Relaxed surfaces of Ba5Bi2O2 (P4/mmm)

Miller indices refer to the conventional cell with roughly a = 5.3 Å, c = 10.6 Å. A slab's termination, or an adsorbate's site, needn't be the most stable one. Unless it was free, the lattice is the bulk crystal's, which may come from another functional.

A (102) slab (15 Ba, 6 Bi and 6 O atoms), relaxed in r2SCAN with the first 11 atoms held:
27
Lattice="5.3933 0 0 0 15.176 0 0 0 26.9538" pbc="T T F"
Ba 0 7.323 11.466
Ba 0 11.343 11.694
Ba 0 0.186 11.921
Ba 2.697 5.407 13.363
O 0 13.147 13.517
Bi 2.697 1.838 13.591
Bi 2.697 9.426 13.591
O 0 5.705 13.665
Ba 2.697 13.445 13.818
Ba 0 3.49 15.26
Ba 0 7.509 15.488
Ba 0 4.117 8.091
Ba 0 14.913 8.055
O 0 1.86 9.275
Bi 2.697 5.714 9.501
Ba 2.697 9.456 9.546
Bi 2.697 13.577 9.871
Ba 2.697 2.178 10.128
O 0 9.398 10.072
Ba 0 11.484 15.77
Bi 2.697 5.489 16.971
O 0 9.445 17.132
Ba 2.697 1.92 17.237
O 0 1.624 17.378
Bi 2.697 13.098 17.469
Ba 2.697 9.292 17.716
Ba 0 14.799 18.63

A (101) slab (30 Ba, 12 Bi and 12 O atoms), relaxed in r2SCAN:
54
Lattice="10.7867 0 0 0 11.9602 0 0 0 30.2416" pbc="T T F"
Bi 2.697 10.71 8.316
Ba 2.697 7.042 8.686
Ba 8.09 6.781 8.844
Ba 0.2 1.351 9.131
Ba 5.194 1.351 9.131
O 5.486 7.094 9.39
O 10.694 7.094 9.39
Bi 8.09 3.47 9.991
Bi 2.697 3.597 10.154
Ba 0.147 9.392 10.409
Ba 5.246 9.392 10.409
O 5.501 11.908 11.181
O 10.679 11.908 11.181
Ba 5.397 5.505 11.268
Ba 10.783 5.505 11.268
Ba 2.697 0.266 11.632
Ba 8.09 0.384 11.698
Bi 8.09 8.339 12.649
Bi 2.697 8.317 12.816
Ba 2.697 4.437 13.691
Ba 8.09 4.447 13.701
O 5.397 4.73 14.076
O 10.783 4.73 14.076
Ba 5.412 10.942 14.097
Ba 10.768 10.942 14.097
Bi 2.697 1.099 15.116
Bi 8.09 1.133 15.125
Ba 0 7.096 15.121
Ba 5.393 7.096 15.121
Ba 0.019 3.25 16.145
Ba 5.375 3.25 16.145
O 0.004 9.462 16.165
O 5.39 9.462 16.165
Ba 2.697 9.746 16.541
Ba 8.09 9.755 16.55
Bi 8.09 5.875 17.425
Bi 2.697 5.853 17.593
Ba 2.697 1.848 18.544
Ba 8.09 1.966 18.61
Ba 0.004 8.687 18.973
Ba 5.39 8.687 18.973
O 0.107 2.284 19.061
O 5.286 2.284 19.061
Ba 5.54 4.801 19.832
Ba 10.64 4.801 19.832
Bi 8.09 10.596 20.087
Bi 2.697 10.722 20.251
O 0.092 7.098 20.852
O 5.301 7.098 20.852
Ba 5.593 0.881 21.11
Ba 10.587 0.881 21.11
Ba 2.697 7.411 21.398
Ba 8.09 7.15 21.555
Bi 8.09 3.482 21.926

A (112) slab (20 Ba, 8 Bi and 8 O atoms), relaxed in r2SCAN:
36
Lattice="7.6273 0 0 0 13.12 0 0 0 28.0909" pbc="T T F"
O 0 6.178 8.562
Ba 1.976 5.013 8.952
Ba 5.652 5.013 8.952
Bi 0 2.071 9.265
Ba 0 8.452 9.418
Bi 3.814 8.921 9.571
Ba 1.848 12.183 9.719
Ba 5.779 12.183 9.719
O 0 10.887 10.658
O 3.814 4.351 10.941
Ba 1.89 2.987 12.22
Ba 5.737 2.987 12.22
Ba 3.814 6.456 12.414
Bi 3.814 13.029 12.478
Bi 0 6.535 12.611
Ba 1.947 9.907 12.758
Ba 5.68 9.907 12.758
O 3.814 8.569 13.979
O 0 2.152 14.112
Ba 1.867 0.814 15.333
Ba 5.761 0.814 15.333
Bi 3.814 4.186 15.48
Bi 0 10.812 15.613
Ba 0 4.265 15.677
Ba 1.923 7.733 15.871
Ba 5.704 7.733 15.871
O 0 6.37 17.15
O 3.814 12.953 17.432
Ba 1.966 11.658 18.372
Ba 5.662 11.658 18.372
Bi 0 1.8 18.52
Ba 3.814 2.269 18.673
Bi 3.814 8.649 18.826
Ba 1.838 5.707 19.139
Ba 5.789 5.707 19.139
O 3.814 4.542 19.528

A (110) slab (15 Ba, 6 Bi and 6 O atoms), relaxed in r2SCAN:
27
Lattice="7.6273 0 0 0 10.6752 0 0 0 27.241" pbc="T T F"
Ba 5.594 2.758 8.26
Ba 5.594 7.917 8.26
Bi 7.438 5.338 9.554
Bi 7.381 0 9.826
O 4.085 2.466 10.041
O 4.085 8.209 10.041
Ba 3.505 0 10.115
Ba 1.912 3.118 11.487
Ba 1.912 7.557 11.487
Ba 5.816 2.992 11.874
Ba 5.816 7.683 11.874
Ba 0.202 0 13.621
Bi 3.859 0 13.621
O 0.186 2.583 13.621
Bi 3.728 5.338 13.621
O 0.186 8.092 13.621
Ba 5.816 2.992 15.367
Ba 5.816 7.683 15.367
Ba 1.912 3.118 15.754
Ba 1.912 7.557 15.754
Ba 3.505 0 17.126
O 4.085 2.466 17.2
O 4.085 8.209 17.2
Bi 7.381 0 17.415
Bi 7.438 5.338 17.687
Ba 5.594 2.758 18.981
Ba 5.594 7.917 18.981
